Relaxed surfaces of ZrRh3B (Pm-3m)

Miller indices refer to the conventional cell with roughly a = 4.1 Å. A slab's termination, or an adsorbate's site, needn't be the most stable one. Unless it was free, the lattice is the bulk crystal's, which may come from another functional.

A (100) slab (2 B, 6 Rh and 2 Zr atoms), relaxed in RPBE with the first 5 atoms held:
10
Lattice="4.1583 0 0 0 4.1583 0 0 0 21.2375" pbc="T T F"
Rh 2.079 0 9.579
Rh 0 2.079 9.579
B 2.079 2.079 9.579
Zr 0 0 11.658
Rh 2.079 2.079 11.658
Rh 2.079 2.079 7.559
Zr 0 0 7.747
Rh 2.079 0 13.532
Rh 0 2.079 13.532
B 2.079 2.079 13.901
